Relaxed structures: amorphous Si57K30P13 oxide

A learned potential made each cell by melting and quenching, and DFT then relaxed it at 0 K.

A cell of the glass, with its volume free (K11O62P5Si22), relaxed in r2SCAN+rVV10:
100
Lattice="11.4651 0 0 0 11.4651 0 0 0 11.4651" pbc="T T T"
O 7.002 3.624 0.024
O 0.249 6.29 0.152
Si 8.529 4.116 0.492
P 7.523 7.05 0.506
O 5.027 11.22 0.586
K 1.514 1.656 0.675
O 8.272 5.775 0.708
Si 3.743 10.328 0.772
O 8.393 8.238 0.95
Si 1.66 6.414 1.009
O 10.549 0.842 1.378
O 6.24 7.042 1.371
O 4.262 8.839 1.416
O 2.22 4.96 1.471
O 2.464 10.872 1.529
K 0.241 9.639 1.622
O 8.585 3.684 2.061
Si 5.443 8.243 2.273
O 9.137 10.317 2.257
O 1.384 7.281 2.362
Si 8.243 9.043 2.421
Si 9.617 0.407 2.56
O 8.12 1.149 2.641
O 6.66 9.31 2.566
Si 7.778 2.668 2.997
O 6.154 2.851 2.956
Si 2.403 4.254 2.973
O 1.857 2.792 3.091
K 5.474 0.177 3.153
O 3.989 4.361 3.438
O 8.796 8.067 3.547
O 4.968 7.58 3.636
K 1.895 0.101 3.975
O 10.251 0.522 4.042
O 1.591 5.283 3.996
Si 1.422 6.921 4
Si 5.253 3.623 4.077
K 10.978 3.253 4.243
O 3.957 9.972 4.434
O 8.262 3.099 4.505
O 8.787 5.674 4.466
O 2.65 7.632 4.717
Si 4.05 8.443 4.742
O 11.126 9.815 4.679
O 6.237 4.678 4.834
O 0.117 7.379 4.781
Si 8.639 7.235 4.923
O 4.754 2.455 5.142
Si 7.838 4.553 5.14
O 7.128 7.296 5.485
Si 10.248 11.045 5.524
O 8.575 11.079 5.692
Si 11.041 8.617 5.887
O 6.061 0.287 6.108
O 9.587 7.791 6.086
O 4.718 8.064 6.21
O 11.059 0.9 6.268
K 2.483 3.9 6.302
Si 5.433 1.721 6.451
Si 6.256 8.002 6.639
O 8.235 4.563 6.71
Si 7.397 11.004 6.821
O 6.622 2.659 6.936
O 10.563 9.974 6.866
O 0.052 3.228 6.965
O 6.883 9.44 6.959
O 0.646 8.149 7.177
P 10.836 1.962 7.386
O 9.256 2.212 7.369
O 2.183 6.113 7.353
Si 8.001 3.194 7.548
O 4.276 1.667 7.602
O 6.44 7.11 8.004
P 1.473 7.189 8.03
O 7.685 0.023 8.296
O 11.191 1.437 8.748
K 9.001 8.927 8.683
O 3.099 3.569 8.818
K 1.17 10.691 8.838
O 2.382 8.153 8.871
P 3.817 2.293 9.037
O 7.682 3.486 9.085
O 0.521 6.57 9.149
Si 5.934 6.751 9.472
K 0.443 3.95 9.619
K 5.407 11.015 9.572
O 5.251 2.57 9.73
O 5.738 5.182 9.726
O 3.143 1.18 9.754
O 4.682 7.637 9.882
Si 6.373 3.715 10.009
O 9.747 6.891 10.156
Si 3.207 8.137 10.303
K 9.141 1.171 10.422
P 11.158 7.203 10.419
O 7.125 7.296 10.51
O 0.118 8.627 10.598
O 3.223 9.674 10.732
O 9.736 3.697 11.092
O 2.649 7.087 11.392

A cell of the glass, with its volume free (K11O60P5Si21), relaxed in r2SCAN+rVV10:
97
Lattice="11.5832 0 0 0 11.5832 0 0 0 11.5832" pbc="T T T"
K 1.389 9.274 0.092
O 2.242 4.448 0.194
P 2.889 5.938 0.207
P 5.707 2.14 0.288
Si 2.889 3.038 0.648
O 4.504 3.123 0.748
O 0.229 11.556 1.229
K 8.556 0.372 1.547
O 6.074 1.348 1.483
K 11.097 3.318 1.638
O 2.853 6.255 1.805
O 2.304 2.628 2.099
K 5.675 5.166 2.134
K 5.802 10.405 2.084
O 0.441 5.652 2.405
O 1.194 8.112 2.39
P 1.504 6.668 2.615
K 9.57 7.401 2.816
O 8.043 9.961 3.415
O 7.821 5.626 3.488
K 0.915 10.683 3.474
O 3.69 0.849 3.595
Si 2.889 2.301 3.575
O 10.553 2.603 4.003
O 3.981 3.451 4.02
O 2.121 6.482 4.075
O 9.618 0.319 4.174
Si 8.958 10.409 4.599
O 1.73 2.188 4.658
O 10.32 9.522 4.797
P 10.289 1.49 4.926
Si 7.643 5.048 4.924
O 3.669 8.497 4.878
O 6.337 4.026 4.981
Si 4.153 0.482 5.139
O 10.668 6.898 5.118
K 0.192 4.664 5.172
Si 2.357 7.613 5.227
O 4.993 10.697 5.155
Si 4.97 3.315 5.333
O 1.128 8.637 5.35
O 8.899 4.182 5.533
O 11.54 0.892 5.621
Si 11.084 8.312 5.601
O 6.185 8.386 5.604
O 5.082 1.715 5.65
Si 4.814 9.213 5.777
O 2.79 0.341 6.004
O 9.276 1.832 6.088
O 8.32 10.717 6.086
Si 1.485 1.38 6.223
O 7.397 6.097 6.152
O 2.636 6.722 6.546
O 4.289 3.993 6.659
Si 7.003 7.514 6.716
P 9.144 3.305 6.805
O 1.863 2.846 6.982
O 8.236 8.408 7.245
O 10.95 8.66 7.188
O 10.49 3.621 7.357
O 4.422 9.241 7.353
Si 8.268 10.021 7.531
O 1.049 0.668 7.713
O 7.973 3.23 7.721
Si 3.103 3.572 7.687
O 5.997 7.229 7.977
Si 2.428 6.517 8.148
O 2.555 4.915 8.427
O 6.959 10.435 8.429
O 0.96 7.051 8.515
Si 0.251 8.506 8.504
O 9.49 10.465 8.533
Si 4.85 8.233 8.575
O 1.411 9.664 8.589
O 3.756 2.613 8.834
O 3.581 7.319 8.932
Si 1.488 11.27 8.883
K 6.172 4.682 9.177
O 3.043 0.052 9.335
K 0.226 3.148 9.456
K 8.235 1.359 9.645
O 10.866 8.619 9.813
Si 3.565 1.44 9.949
O 5.438 8.951 9.893
Si 9.619 9.665 9.976
Si 6.81 9.87 10.019
O 8.187 8.908 10.177
O 0.58 11.538 10.169
O 4.961 1.265 10.751
O 2.487 1.988 11.064
O 1.926 6.819 11.107
O 10.436 1.726 11.21
O 6.732 2.986 11.201
O 9.943 10.696 11.159
O 6.826 10.915 11.173
Si 11.134 0.309 11.425
O 4.327 5.841 11.438

A cell of the glass, with its volume free (K11O60P5Si21), relaxed in r2SCAN+rVV10:
97
Lattice="11.6342 0 0 0 11.6342 0 0 0 11.6342" pbc="T T T"
O 8.569 3.386 0.142
O 6.074 2.698 0.17
O 0.783 0.021 0.441
Si 6.305 7.94 0.718
O 7.845 8.017 0.883
O 1.068 7.011 1
Si 11.468 10.391 1.064
Si 3.82 9.372 1.157
O 2.46 1.652 1.364
O 5.704 6.578 1.423
O 5.432 9.203 1.372
O 10.014 10.842 1.444
O 3.355 10.865 1.471
K 9.245 5.851 1.68
Si 1.883 11.615 1.742
O 3.257 5.716 1.798
K 9.796 1.8 1.972
Si 2.225 6.965 2.059
O 3.117 8.318 2.166
O 0.923 10.268 2.316
O 11.379 4.176 2.423
Si 4.748 5.804 2.436
O 5.405 4.368 2.766
K 8.124 9.782 2.778
Si 2.686 2.001 2.925
O 2.065 0.566 3.408
O 4.223 2.105 3.431
O 1.948 3.364 3.459
O 1.611 6.774 3.537
O 6.871 2.34 3.671
P 0.373 3.619 3.655
Si 5.449 3.097 3.75
O 4.579 6.57 3.865
O 10.611 6.985 4.032
O 11.426 2.401 4.266
K 4.198 10.587 4.321
O 6.609 11.385 4.295
Si 0.431 6.395 4.509
Si 7.327 1.075 4.622
O 9.033 1.212 4.626
O 8.094 7.432 4.704
O 0.431 4.785 4.772
K 0.089 11.596 5.103
O 5.308 3.526 5.32
Si 9.619 7.232 5.294
Si 4.355 6.983 5.39
O 3.066 7.86 5.75
O 5.626 7.944 5.756
O 0.611 7.152 5.934
O 9.238 3.38 6.019
Si 7.063 7.243 5.958
P 9.07 1.839 6.104
O 6.825 5.641 6.056
O 9.881 8.639 6.101
O 7.475 1.642 6.248
O 9.655 5.937 6.231
O 4.295 5.662 6.349
Si 5.578 4.663 6.41
O 8.059 10.324 6.691
Si 1.867 7.583 6.836
O 1.785 1.036 7.07
O 9.942 1.153 7.062
Si 9.707 4.566 7.128
O 3.694 10.934 7.08
K 1.703 3.718 7.221
P 8.824 9.175 7.212
O 7.807 7.875 7.273
O 1.753 9.044 7.566
P 2.95 0.573 7.86
O 5.838 4.046 7.883
O 11.004 4.285 7.913
O 2.168 6.43 7.881
O 8.395 4.698 8.141
K 6.468 0.207 8.239
Si 3.027 9.849 8.166
O 3.951 1.522 8.397
O 9.513 9.253 8.523
O 4.172 8.926 8.806
Si 7.136 4.037 8.851
O 2.45 11.145 9.024
K 11.304 10.991 9.376
Si 2.151 6.152 9.525
O 7.41 2.573 9.591
O 1.881 4.648 9.844
O 3.686 6.597 9.982
K 8.465 7.308 9.99
O 1.177 7.355 10.064
Si 4.294 8.054 10.209
O 6.878 4.699 10.352
K 11.052 4.153 10.531
O 5.818 7.937 10.745
K 3.571 2.949 10.905
P 7.239 3.268 11.111
O 10.521 6.64 11.231
O 3.45 8.945 11.27
Si 0.168 7.534 11.358
O 11.583 9.151 11.602

A cell of the glass, with its volume free (K12O60P4Si22), relaxed in r2SCAN+rVV10:
98
Lattice="11.6278 0 0 0 11.6278 0 0 0 11.6278" pbc="T T T"
O 8.643 0.176 0.042
O 5.241 3.545 0.062
O 6.961 5.538 0.084
Si 7.757 1.543 0.291
Si 4.84 2.002 0.394
O 10.89 8.268 0.374
O 0.485 5.908 0.496
O 6.215 1.104 0.569
O 2.462 4.078 0.581
Si 5.495 5.04 0.589
O 9.506 6.076 0.685
O 3.563 8.954 0.758
O 0.673 10.384 0.889
Si 7.982 6.272 1.209
K 1.269 1.77 1.269
O 8.562 2.444 1.326
O 7.529 7.741 1.51
Si 11.624 9.06 1.663
O 4.112 1.881 1.865
O 5.425 5.14 2.244
K 2.9 6.577 2.297
O 7.96 5.109 2.412
O 10.012 0.663 2.456
Si 9.685 2.259 2.529
O 10.963 3.161 2.508
O 0.959 8.159 2.489
K 7.696 10.348 2.547
O 10.48 9.797 2.58
O 6.217 2.796 2.788
Si 6.673 4.356 3.034
K 11.164 5.717 3.056
K 2.912 10.058 3.14
P 4.978 1.866 3.235
Si 10.854 11.216 3.358
O 5.447 0.477 3.485
O 0.725 11.609 3.618
O 8.706 2.422 3.834
O 4.186 2.55 4.304
O 1.877 5.298 4.294
K 1.355 2.531 4.489
O 7.036 4.373 4.635
O 9.914 11.084 4.721
Si 8.199 3.253 5.075
O 7.416 10.094 5.167
O 4.79 9.343 5.581
Si 9.002 10.17 5.619
O 9.521 3.902 5.736
O 11.489 5.716 5.696
O 9.461 8.581 5.677
K 4.496 4.964 5.79
P 1.522 5.486 5.758
O 7.425 2.204 6.044
Si 6.271 9.221 6.041
O 6.98 7.693 6.108
K 4.713 0.454 6.275
O 2.12 6.706 6.397
O 1.754 4.205 6.539
Si 10.276 5.082 6.53
Si 8.535 7.636 6.626
O 9.068 6.145 6.77
O 9.002 10.691 7.166
K 2.826 8.911 7.354
P 6.877 2.412 7.521
O 5.815 3.467 7.521
O 6.509 9.805 7.608
O 10.832 4.597 7.948
O 6.622 1.089 8.12
O 8.517 8.281 8.141
O 8.199 3.104 8.16
Si 8.032 9.862 8.175
O 3.147 0.715 8.369
K 3.134 3.352 8.577
K 7.164 5.513 8.935
O 4.578 5.704 9.124
O 9.637 1.162 9.435
Si 8.857 2.578 9.545
Si 10.923 4.74 9.532
O 8.274 10.402 9.663
Si 3.158 0.33 9.877
O 3.876 7.955 9.947
O 10.675 6.289 10.01
O 9.755 3.782 10.112
O 0.691 4.179 10.129
P 3.847 6.419 10.184
O 3.883 10.507 10.221
O 2.364 6.056 10.339
O 10.838 10.684 10.349
Si 9.404 11.412 10.277
O 1.602 9.259 10.353
O 1.623 0.224 10.559
O 7.63 2.401 10.56
O 3.883 1.443 10.875
Si 3.176 9.187 10.896
Si 0.731 10.539 10.914
Si 1.539 4.942 11.319
K 6.24 9.278 11.42
O 4.464 6.167 11.613
Si 10.794 6.716 11.597

A cell of the glass, with its volume free (K11O60P5Si21), relaxed in r2SCAN+rVV10:
97
Lattice="11.4873 0 0 0 11.4873 0 0 0 11.4873" pbc="T T T"
K 4.824 4.062 0.066
O 9.356 6.121 0.059
O 2.451 0.921 0.739
Si 8.659 10.972 0.728
Si 5.684 0.304 0.825
O 9.109 1.068 1.03
O 0.11 1.99 0.959
Si 2.928 10.811 0.997
O 5.819 1.837 1.132
O 7.058 10.931 1.125
O 9.565 3.649 1.262
O 9.537 9.879 1.399
Si 10.145 2.158 1.61
O 4.455 10.996 1.58
K 7.316 7.894 1.893
O 1.99 9.965 1.907
K 2.432 6.511 2.223
O 4.302 4.527 2.709
K 11.344 8.763 2.885
K 7.401 1.771 3.137
O 10.21 2.066 3.222
K 3.964 1.918 3.257
O 6.124 6.115 3.543
P 5.36 4.841 3.74
O 0.309 6.461 3.911
O 8.85 7.535 4.029
K 3.605 9.732 4.135
O 5.635 0.023 4.211
O 6.226 3.671 4.176
O 7.391 9.494 4.44
Si 10.833 2.457 4.676
O 3.249 7.125 4.653
O 11.096 4.029 4.78
P 8.719 8.754 4.841
O 9.906 9.742 4.859
O 0.619 1.562 4.981
K 8.295 5.234 5.076
Si 0.399 5.451 5.079
Si 6.676 10.837 5.134
O 4.485 4.983 5.205
O 7.971 0.374 5.377
O 2.001 5.002 5.373
P 3.266 5.9 5.476
O 3.201 1.717 5.703
O 9.594 2.17 5.738
O 1.795 10.926 5.92
Si 1.811 1.111 6.021
O 8.719 8.599 6.427
P 8.945 0.945 6.463
O 11.3 5.892 6.567
O 6.167 10.341 6.588
O 10.087 11.408 6.619
K 5.366 2.697 6.681
O 0.045 9.078 6.727
Si 10.028 9.709 6.725
O 2.667 8.696 6.94
O 3.395 6.188 7.021
Si 1.469 9.769 7.003
O 5.194 8.045 7.541
O 1.219 1.411 7.556
O 8.231 1.301 7.691
O 9.278 4.649 7.709
Si 3.624 7.65 7.713
Si 5.817 9.507 7.909
Si 10.733 5.357 7.972
O 9.705 9.769 8.373
O 1.414 10.433 8.492
O 6.798 3.773 8.643
O 4.569 10.214 8.645
O 0.327 4.337 8.673
Si 1.604 0.526 8.837
Si 8.115 4.548 8.903
O 7.08 9.486 8.899
O 10.452 6.557 9.081
O 3.165 0.791 9.257
O 3.164 7.577 9.25
O 7.883 6.125 9.363
Si 8.569 9.682 9.489
Si 4.071 11.077 9.895
O 2.339 5.386 10.012
K 7.457 1.734 10.08
Si 1.088 4.367 10.108
Si 9.158 6.826 10.064
O 0.695 0.741 10.182
O 9.043 3.924 10.187
O 8.916 8.366 10.389
O 8.669 10.91 10.542
O 1.81 3.002 10.643
P 2.799 6.815 10.59
O 5.37 0.135 10.679
K 0.166 9.488 10.924
O 3.126 10.254 10.933
O 11.457 4.662 11.24
O 1.613 7.437 11.235
Si 1.283 1.661 11.402
Si 9.853 4.57 11.447
O 4.02 6.591 11.407

A cell of the glass, with its volume free (K11O60P5Si21), relaxed in r2SCAN+rVV10:
97
Lattice="11.2281 0 0 0 11.2281 0 0 0 11.2281" pbc="T T T"
O 10.37 5.121 0.043
O 7.093 4.523 0.124
O 9.681 2.652 0.206
K 3.923 4.658 0.22
K 3.738 8.813 0.644
Si 10.936 1.668 0.688
Si 10.081 6.536 0.754
O 10.313 9.581 1.004
O 8.081 0.098 1.176
Si 4.069 1.083 1.153
O 0.888 2.656 1.272
O 8.55 6.708 1.251
O 5.425 0.214 1.425
O 6.739 2.362 1.409
Si 7.527 7.975 1.469
Si 7.141 3.891 1.607
O 2.914 0.077 1.748
O 10.436 0.662 1.796
Si 6.849 0.83 1.903
O 4.003 2.487 1.99
Si 9.348 10.556 1.964
O 11.013 6.759 2.06
O 6.194 7.385 2.243
O 1.696 4.98 2.291
O 8.273 9.113 2.288
O 6.02 4.762 2.383
O 8.484 3.963 2.499
Si 1.061 3.494 2.636
O 2.262 7.578 2.733
Si 1.134 6.393 2.869
Si 6.097 6.112 3.271
Si 3.107 10.873 3.318
O 10.888 3.696 3.367
O 6.992 0.74 3.507
O 4.029 9.475 3.514
Si 3.629 2.517 3.606
O 9.35 10.767 3.644
O 2.034 2.765 3.68
Si 9.359 3.529 3.791
Si 2.659 8.632 3.938
O 1.774 10.052 3.861
O 3.836 0.917 3.999
O 7.539 6.269 4.073
K 9.684 8.032 4.303
O 9.017 2.095 4.404
O 4.49 3.548 4.432
O 4.93 6.085 4.352
O 0.712 6.405 4.429
Si 8.348 0.568 4.453
O 9.203 4.668 4.972
P 7.909 5.466 5.413
O 2.638 7.893 5.353
O 2.785 5.228 5.455
Si 4.438 4.902 5.56
O 6.827 4.475 5.69
Si 1.791 6.482 5.721
O 7.982 0.128 5.913
K 5.21 1.26 6.209
O 2.588 0.954 6.271
K 6.004 8.29 6.257
O 8.312 6.515 6.393
O 4.487 3.742 6.863
O 4.856 6.046 6.875
O 1.042 6.551 7.087
K 10.232 10.478 7.149
K 7.72 2.523 7.414
K 1.791 3.75 7.486
P 2.072 0.419 7.551
O 1.785 10.202 7.706
O 0.765 1.269 7.908
Si 4.691 4.882 8.054
K 10.035 6.866 8.305
O 3.029 1.011 8.706
O 9.492 1.278 8.686
K 2.772 7.953 8.729
O 6.137 4.528 8.833
O 6.658 8.68 8.752
O 5.539 1.106 8.88
Si 10.949 1.624 9.122
O 3.49 5.018 9.05
O 11.111 3.302 9.355
O 8.716 4.296 9.398
P 4.306 0.584 9.544
O 7.561 6.588 9.748
O 10.27 9.718 9.679
K 7.731 10.908 9.733
Si 7.295 4.98 9.824
P 6.487 7.778 9.916
O 4.258 10.383 9.938
O 5.161 7.183 10.254
Si 9.96 3.844 10.365
O 0.285 1.023 10.543
O 3.979 1.512 10.833
O 10.454 7.583 10.822
P 10.967 9.126 10.86
O 1.218 9.059 10.954
O 7.056 8.525 11.222
